Relaxed point defects in BaIn2O4 (P21/c)

Each is one defect in a periodic cell, named by the atoms that it adds and removes. Nearby atoms may have rearranged, and its site needn't be the most stable one. Unless it was free, the lattice is the bulk crystal's, which may come from another functional.

One interstitial Br atom (Ba16BrIn32O64, charge -1), loosely relaxed in r2SCAN:
113
Lattice="0 -11.6942 0 10.4237 -5.8471 -0.0104 -4.9525 0 13.6042" pbc="T T T"
O 6.492 -9.241 0.179
O 6.489 -15.042 0.254
In 5.514 -7.383 0.588
O 9.284 -16.244 0.75
In 5.501 -13.158 0.681
O 9.188 -10.577 0.696
Ba 9.236 -13.208 0.788
O 4.048 -11.367 0.777
O 4.012 -5.55 0.789
In 2.474 -13.144 0.928
In 2.533 -7.286 0.893
Ba 9.272 -7.253 0.858
O 1.362 -3.159 1.53
O 1.5 -8.941 1.752
O 1.521 -11.656 2.057
O 1.484 -5.884 2.059
O 4.247 -8.262 2.191
O 6.781 -6.977 2.244
In 3.14 -10.188 2.433
O 6.473 -12.846 2.456
In -0.085 -4.436 2.475
Ba 6.938 -16.037 2.585
O 3.754 -13.989 2.595
In -0.028 -10.228 2.625
Ba 6.883 -10.218 2.556
In 2.978 -4.343 2.563
O 9.225 -8.685 3.138
O 9.054 -14.508 3.153
O -1.225 -11.656 3.524
O 9.047 -11.537 3.547
In 5.252 -7.07 3.756
O 4.397 -5.129 3.884
Ba 1.069 -1.529 4.136
In 4.837 -13.085 4.177
In 7.864 -13.131 4.22
O 3.846 -11.144 4.17
Ba 0.649 -7.265 4.184
In 8.113 -7.378 4.286
O 1.416 -4.209 4.288
O 0.9 -10.025 4.615
O 6.44 -8.724 4.636
O 6.383 -14.57 4.73
Br 3.295 -8.206 4.882
O 6.398 -11.846 5.13
O 6.684 -5.986 5.119
In 5.41 -4.389 5.79
O 3.811 -14.376 5.87
Ba -1.437 -10.247 5.912
In 5.451 -10.125 5.939
Ba -1.304 -4.47 5.987
In 2.283 -10.457 6.079
O -1.38 -7.511 6.056
In 2.35 -4.449 6.117
O -1.222 -1.841 6.069
O 1.434 -12.33 6.527
O 1.42 -6.338 6.589
O 3.99 -11.376 6.996
O 3.993 -5.449 6.976
O 4.657 -8.626 7.213
O 6.975 -10.139 7.42
O 6.613 -15.764 7.526
In 3.043 -13.231 7.544
Ba 6.732 -13.071 7.577
In 3.065 -7.335 7.628
Ba 6.802 -7.312 7.59
O 1.586 -9.154 7.713
In -0.009 -7.342 7.743
In -0.012 -13.189 7.777
O 1.561 -3.313 7.755
O -1.098 -11.452 8.305
O -1.074 -5.647 8.421
O -1.044 -8.769 8.81
O -1 -2.912 8.91
O 4.06 -13.494 9.299
In -2.586 -10.212 9.282
Ba 4.362 -10.119 9.333
In -2.556 -4.363 9.333
O 1.353 -12.285 9.391
In 0.49 -10.274 9.377
In 0.494 -4.454 9.441
Ba 4.418 -4.427 9.398
O 3.959 -7.398 9.51
O 1.315 -6.453 9.459
O 6.69 -5.959 9.946
O 6.657 -11.787 9.958
O -3.73 -8.884 10.423
O -3.767 -3.017 10.37
Ba -1.48 -7.268 10.894
In 2.448 -13.195 10.963
In 5.502 -13.131 11.028
O -1.101 -10.536 11.01
O 1.586 -9.357 10.979
In 2.453 -7.314 11.048
O 1.541 -3.5 11.035
Ba -1.484 -1.435 10.99
In 5.514 -7.262 11.076
O -1.172 -4.648 11.123
O 3.967 -11.673 11.479
O 4.049 -5.771 11.66
O 4.038 -14.362 12.006
O 4.078 -8.522 12.091
In 2.986 -10.246 12.61
O 1.403 -12.024 12.658
In -0.036 -10.2 12.734
O 1.417 -6.139 12.666
Ba -3.845 -4.36 12.712
In 2.983 -4.355 12.684
Ba -3.808 -10.16 12.772
In -0.049 -4.345 12.82
O -3.698 -1.128 12.842
O -3.799 -7.046 12.887
O -1.099 -8.367 13.151
O -1.044 -2.49 13.334

One interstitial Br atom (Ba16BrIn32O64, charge +1), relaxed in r2SCAN:
113
Lattice="0 -11.6942 0 10.4237 -5.8471 -0.0104 -4.9525 0 13.6042" pbc="T T T"
Br 0.01 -0.004 -0.001
O 6.517 -15.056 0.214
O 6.529 -9.181 0.281
In 5.563 -13.183 0.699
In 5.418 -7.315 0.749
O 8.946 -16.424 0.778
Ba 9.293 -13.253 0.85
O 9.157 -10.526 0.758
O 4.152 -11.366 0.891
O 4.009 -5.535 0.902
In 2.468 -7.298 0.973
In 2.573 -13.162 1.089
Ba 8.666 -7.78 1.118
O 1.371 -9.062 1.53
O 1.363 -3.151 1.607
O 1.458 -5.893 2.08
O 1.698 -11.764 2.343
O 6.591 -12.98 2.474
O 6.501 -7.07 2.501
O 3.887 -14.111 2.649
In 0.014 -10.347 2.602
In 3.052 -10.177 2.636
O 3.839 -8.173 2.575
In -0.07 -4.474 2.557
In 2.972 -4.381 2.639
Ba 6.871 -4.437 2.582
Ba 6.808 -10.403 2.654
O 9.175 -14.646 3.186
O 9.11 -8.865 3.396
O -1.207 -11.739 3.548
O -1.216 -5.867 3.573
In 4.965 -13.14 4.198
O 4.206 -11.097 4.159
Ba 1.041 -7.338 4.228
In 4.936 -7.288 4.196
O 4.085 -5.298 4.199
In 8.029 -13.261 4.261
O 1.384 -9.925 4.342
O 1.381 -4.198 4.316
Ba 1.005 -1.596 4.266
In 7.992 -7.377 4.357
O 6.46 -14.659 4.71
O 6.427 -8.806 4.702
O 6.605 -11.929 5.209
O 6.558 -6.086 5.229
In 5.457 -10.236 5.848
In 5.449 -4.386 5.828
O 3.891 -14.311 5.911
Ba -1.313 -10.298 5.918
O 3.875 -8.458 5.881
Ba -1.352 -4.46 5.932
In 2.424 -10.246 6.079
O -1.228 -7.637 6.066
In 2.44 -4.415 6.074
O -1.272 -1.765 6.124
O 1.436 -12.116 6.539
O 1.454 -6.271 6.564
O 4.029 -11.264 7.032
O 4.046 -5.418 7.056
O 6.754 -15.773 7.472
In 3.042 -13.119 7.521
O 6.711 -9.895 7.527
In 3.061 -7.291 7.512
Ba 6.832 -13.076 7.662
O 1.61 -9.078 7.711
In 0.026 -7.298 7.747
Ba 6.797 -7.235 7.681
O 1.59 -3.223 7.685
In 0.033 -13.15 7.767
O -1.078 -11.451 8.368
O -1.124 -5.607 8.385
O -0.943 -8.731 8.889
O -0.977 -2.877 8.888
In -2.509 -10.157 9.239
O 4.101 -7.607 9.249
Ba 4.476 -15.941 9.329
O 4.1 -13.34 9.279
In -2.548 -4.274 9.332
O 1.397 -12.238 9.395
In 0.547 -10.247 9.398
Ba 4.439 -10.195 9.368
O 1.273 -6.437 9.439
In 0.517 -4.394 9.399
O 6.693 -11.663 10.021
O 6.687 -17.483 10.056
O -3.625 -8.665 10.195
O -3.692 -2.885 10.403
Ba -1.327 -7.133 10.94
O 1.596 -3.425 10.949
In 2.509 -13.157 10.955
Ba -1.388 -13.097 11.013
In 5.55 -13.06 11.036
O 1.645 -9.363 11.016
In 2.428 -7.359 10.959
In 5.466 -7.188 10.991
O -1.02 -10.463 11.094
O -1.11 -4.556 11.122
O 3.782 -5.773 11.252
O 4.02 -11.645 11.514
O 4.124 -14.388 11.988
O 4.111 -8.475 12.062
Ba -3.195 -9.755 12.474
In 2.913 -4.375 12.508
In 3.011 -10.238 12.62
O 1.471 -12 12.692
O 1.329 -6.171 12.706
Ba -3.809 -4.279 12.743
In 0.059 -10.221 12.848
O -3.677 -7.008 12.835
O -3.458 -1.124 12.817
In -0.079 -4.354 12.895
O -1.051 -8.355 13.312
O -1.031 -2.481 13.381

One interstitial Br atom (Ba16BrIn32O64, charge +3), relaxed in r2SCAN:
113
Lattice="0 -11.6942 0 10.4237 -5.8471 -0.0104 -4.9525 0 13.6042" pbc="T T T"
O 6.486 -9.208 0.246
O 6.569 -15.015 0.255
O 9.382 -10.392 0.606
O 9.263 -16.136 0.674
In 5.563 -13.164 0.688
Ba 9.279 -13.225 0.825
In 5.375 -7.355 0.773
O 4.012 -5.519 0.813
O 4.049 -11.413 0.897
In 2.593 -13.128 1.032
In 2.447 -7.383 1.01
Ba 8.578 -6.871 1.026
O 1.36 -3.196 1.427
O 1.38 -9.037 1.649
O 1.482 -11.732 2.074
O 1.476 -5.864 2.073
O 6.47 -12.93 2.517
O 6.433 -6.992 2.516
In -0.084 -10.257 2.566
Ba 6.818 -10.278 2.622
O 3.864 -8.214 2.595
In 3.026 -4.45 2.638
In -0.066 -4.416 2.648
Ba 6.793 -16.006 2.671
O 3.739 -14.119 2.664
In 2.959 -10.212 2.666
O 9.132 -8.631 3.057
O 9.136 -14.525 3.192
O 9.067 -17.437 3.512
O 9.099 -11.598 3.518
In 4.902 -13.139 4.215
O 4.081 -11.136 4.189
Ba 1 -7.377 4.216
In 4.932 -7.292 4.226
O 4.077 -5.304 4.236
Ba 1.003 -1.467 4.205
In 7.974 -13.186 4.265
O 1.336 -10.004 4.334
In 7.997 -7.364 4.298
O 1.391 -4.102 4.253
O 6.46 -8.807 4.722
O 6.427 -14.621 4.781
O 6.55 -11.908 5.228
O 6.56 -6.08 5.244
O 3.865 -14.331 5.905
Ba -1.351 -10.261 5.95
In 5.434 -10.223 5.861
O 3.888 -8.464 5.907
In 5.44 -4.394 5.884
O -1.247 -7.588 6.036
Ba -1.387 -4.454 5.967
O -1.228 -1.788 6.04
In 2.418 -10.255 6.077
In 2.422 -4.41 6.052
O 1.446 -12.128 6.536
O 1.451 -6.27 6.508
O 4.023 -11.258 7.055
O 4.018 -5.423 7.084
In 3.051 -13.131 7.515
In 3.047 -7.283 7.54
O 6.716 -15.8 7.556
Ba 6.819 -13.126 7.642
O 6.698 -9.906 7.552
Ba 6.856 -7.24 7.625
In 0.036 -13.164 7.731
O 1.604 -9.056 7.686
In 0.03 -7.299 7.708
O 1.582 -3.229 7.685
O -1.09 -5.614 8.349
O -1.081 -11.48 8.364
O -0.959 -8.767 8.811
O -0.989 -2.887 8.87
O 4.134 -13.383 9.257
In -2.505 -10.202 9.327
O 4.079 -7.592 9.339
In -2.527 -4.329 9.294
Ba 4.47 -16.011 9.376
O 1.389 -12.251 9.402
In 0.566 -10.248 9.377
Ba 4.467 -10.226 9.386
O 1.394 -6.39 9.356
In 0.539 -4.402 9.366
O -3.597 -5.95 10.079
O -3.631 -0.095 10.073
O -3.667 -8.862 10.4
O -3.661 -3.062 10.534
In 2.511 -13.175 10.925
O 1.726 -9.268 10.929
Ba -1.322 -7.381 10.922
In 5.537 -7.279 10.945
Ba -1.348 -13.11 10.969
In 5.554 -13.13 11.026
In 2.444 -7.244 10.955
O 1.607 -3.479 10.996
O -1.003 -10.458 11.075
O -0.962 -4.701 11.076
O 3.987 -11.654 11.517
O 3.995 -5.829 11.52
O 4.09 -14.35 11.943
O 4.107 -8.498 12.161
In 2.876 -10.259 12.558
Ba -3.107 -4.824 12.565
In 3.023 -4.309 12.58
O 1.42 -11.974 12.694
Ba -3.809 -10.162 12.767
O 1.459 -6.175 12.78
In 0.095 -4.339 12.819
In -0.093 -10.223 12.902
O -3.793 -7.251 12.918
O -3.91 -1.301 12.984
O -1.099 -8.372 13.336
O -1.016 -2.486 13.346
Br -4.952 -2.925 13.603

One interstitial Br atom (Ba16BrIn32O64, atomic moments summing to 0.8 μB), loosely relaxed in r2SCAN:
113
Lattice="0 -11.6942 0 10.4237 -5.8471 -0.0104 -4.9525 0 13.6042" pbc="T T T"
O 6.499 -15.046 0.241
O 6.49 -9.244 0.189
In 5.508 -7.386 0.594
O 9.289 -16.264 0.733
In 5.511 -13.165 0.676
O 9.188 -10.583 0.698
Ba 9.253 -13.217 0.802
O 4.062 -11.373 0.779
O 4.029 -5.561 0.793
In 2.482 -13.146 0.932
In 2.524 -7.284 0.894
Ba 9.274 -7.264 0.86
O 1.355 -3.153 1.534
O 1.499 -8.95 1.739
O 1.546 -11.664 2.076
O 1.493 -5.88 2.056
O 6.777 -6.994 2.236
O 4.185 -8.239 2.251
In 3.146 -10.201 2.433
O 6.487 -12.868 2.456
Ba 6.901 -10.238 2.546
In -0.079 -4.447 2.481
Ba 6.946 -16.061 2.576
O 3.758 -13.991 2.596
In -0.016 -10.247 2.607
In 2.981 -4.339 2.555
O 9.083 -14.529 3.147
O 9.212 -8.706 3.151
O -1.207 -11.673 3.53
O 9.081 -11.565 3.56
In 5.263 -7.06 3.731
O 4.372 -5.141 3.899
Ba 1.082 -1.538 4.127
In 7.892 -13.164 4.203
In 4.859 -13.105 4.163
O 3.947 -11.099 4.168
Ba 0.705 -7.279 4.169
In 8.103 -7.386 4.284
O 1.421 -4.2 4.278
O 0.971 -9.991 4.572
O 6.419 -8.744 4.639
O 6.393 -14.599 4.718
Br 3.365 -8.139 5.103
O 6.675 -6.004 5.123
O 6.446 -11.9 5.157
In 5.395 -4.4 5.786
O 3.822 -14.357 5.876
Ba -1.425 -10.257 5.881
In 5.446 -10.201 5.868
O -1.388 -7.552 6.043
Ba -1.332 -4.479 5.977
In 2.242 -10.447 6.106
In 2.329 -4.41 6.111
O -1.245 -1.84 6.077
O 1.424 -12.325 6.518
O 1.345 -6.279 6.584
O 3.968 -11.325 6.989
O 3.95 -5.425 7
O 4.521 -8.536 7.085
O 6.62 -15.796 7.516
In 3.038 -13.211 7.541
O 6.857 -10.05 7.452
Ba 6.719 -13.115 7.595
Ba 6.807 -7.28 7.586
O 1.564 -9.114 7.719
In -0.07 -7.349 7.708
In -0.012 -13.19 7.777
In 2.907 -7.192 7.784
O 1.55 -3.285 7.756
O -1.102 -11.452 8.297
O -1.093 -5.646 8.416
O -1.055 -8.763 8.829
O -1.021 -2.913 8.893
O 4.077 -13.468 9.282
In -2.58 -10.218 9.291
Ba 4.372 -10.148 9.325
In -2.567 -4.362 9.332
Ba 4.429 -16.089 9.393
O 1.371 -12.27 9.372
In 0.486 -10.268 9.384
O 1.382 -6.445 9.416
In 0.487 -4.444 9.428
O 4.002 -7.474 9.503
O 6.66 -11.795 9.942
O 6.694 -5.967 9.943
O -3.737 -8.887 10.412
O -3.769 -3.029 10.387
Ba -1.487 -7.269 10.927
In 2.447 -13.192 10.955
In 5.51 -13.125 11.031
O -1.097 -10.54 11.016
O 1.589 -9.35 10.978
O 1.551 -3.503 11.016
Ba -1.474 -1.446 10.995
In 2.471 -7.328 11.071
In 5.527 -7.265 11.088
O -1.149 -4.654 11.106
O 3.971 -11.656 11.453
O 4.034 -5.779 11.617
O 4.039 -14.358 11.992
O 4.086 -8.526 12.098
In 2.986 -10.248 12.615
O 1.414 -12.025 12.654
In -0.03 -10.207 12.74
O 1.41 -6.148 12.655
Ba -3.829 -4.366 12.728
In 2.988 -4.363 12.67
Ba -3.786 -10.156 12.78
In -0.047 -4.35 12.819
O -3.692 -1.121 12.847
O -3.793 -7.045 12.878
O -1.093 -8.376 13.183
O -1.039 -2.496 13.337

One interstitial Br atom (Ba16BrIn32O64, charge +2, atomic moments summing to 0.9 μB), relaxed in r2SCAN:
113
Lattice="0 -11.6942 0 10.4237 -5.8471 -0.0104 -4.9525 0 13.6042" pbc="T T T"
Br 0.004 -11.69 -0.001
O 6.503 -15.061 0.232
O 6.53 -9.182 0.282
In 5.571 -13.17 0.692
In 5.423 -7.317 0.748
O 8.973 -16.455 0.792
Ba 9.301 -13.223 0.848
O 9.148 -10.518 0.761
O 4.108 -11.372 0.883
O 4.013 -5.536 0.905
In 2.473 -7.294 0.982
In 2.587 -13.198 1.069
Ba 8.659 -7.786 1.12
O 1.359 -9.052 1.535
O 1.352 -3.152 1.587
O 1.449 -5.889 2.083
O 1.559 -11.747 2.169
O 6.552 -12.969 2.485
O 6.501 -7.071 2.503
In -0.034 -10.288 2.632
In 3.02 -10.177 2.608
O 3.832 -8.176 2.576
In -0.079 -4.465 2.564
Ba 6.84 -4.428 2.607
O 3.838 -14.094 2.661
Ba 6.793 -10.392 2.665
In 2.954 -4.379 2.654
O 9.137 -14.604 3.166
O 9.107 -8.848 3.394
O -1.226 -11.708 3.561
O -1.229 -5.853 3.581
O 4.139 -11.116 4.145
In 4.946 -13.142 4.205
Ba 1.032 -7.337 4.238
In 4.923 -7.288 4.199
O 4.074 -5.296 4.202
Ba 0.992 -1.569 4.233
In 8.008 -13.242 4.271
O 1.398 -9.962 4.299
O 1.368 -4.179 4.317
In 7.982 -7.368 4.352
O 6.451 -14.653 4.724
O 6.417 -8.801 4.709
O 6.573 -11.921 5.205
O 6.545 -6.079 5.225
In 5.438 -4.382 5.842
O 3.887 -14.316 5.911
Ba -1.343 -10.295 5.938
In 5.451 -10.229 5.855
O 3.867 -8.46 5.891
Ba -1.345 -4.451 5.933
In 2.424 -10.252 6.068
O -1.233 -7.636 6.061
In 2.435 -4.413 6.074
O -1.269 -1.757 6.112
O 1.443 -12.121 6.523
O 1.451 -6.27 6.564
O 4.03 -11.267 7.03
O 4.038 -5.417 7.071
O 6.75 -15.779 7.482
In 3.046 -13.123 7.522
O 6.714 -9.899 7.533
In 3.057 -7.285 7.527
Ba 6.827 -13.085 7.66
O 1.614 -9.076 7.703
In 0.031 -7.306 7.739
Ba 6.824 -7.241 7.654
O 1.593 -3.22 7.684
In 0.042 -13.153 7.752
O -1.064 -11.455 8.367
O -1.09 -5.614 8.389
O -0.936 -8.734 8.885
O -0.97 -2.883 8.87
In -2.5 -10.168 9.242
O 4.114 -13.357 9.278
O 4.082 -7.575 9.296
In -2.527 -4.294 9.323
Ba 4.49 -15.967 9.361
O 1.408 -12.239 9.392
In 0.558 -10.247 9.395
Ba 4.449 -10.2 9.356
O 1.343 -6.42 9.45
In 0.535 -4.393 9.389
O 6.712 -11.685 10.013
O 6.709 -5.83 10.031
O -3.626 -8.69 10.203
O -3.656 -2.934 10.43
In 2.527 -13.156 10.941
Ba -1.31 -7.142 10.929
O 1.642 -3.441 10.935
Ba -1.358 -13.108 10.988
In 5.562 -13.072 11.031
O 1.65 -9.36 11.019
In 2.462 -7.359 10.986
In 5.517 -7.249 10.963
O -1.018 -10.464 11.091
O -1.071 -4.566 11.11
O 3.924 -5.788 11.426
O 4.034 -11.647 11.512
O 4.128 -14.382 12.009
O 4.124 -8.482 12.061
Ba -3.173 -9.75 12.478
In 2.894 -4.336 12.525
In 3.011 -10.241 12.613
O 1.471 -11.998 12.691
O 1.375 -6.161 12.711
Ba -3.818 -4.314 12.749
In 0.062 -10.216 12.844
O -3.666 -7.019 12.835
O -3.492 -1.078 12.802
In -0.089 -4.363 12.903
O -1.046 -8.352 13.313
O -1.022 -2.472 13.363
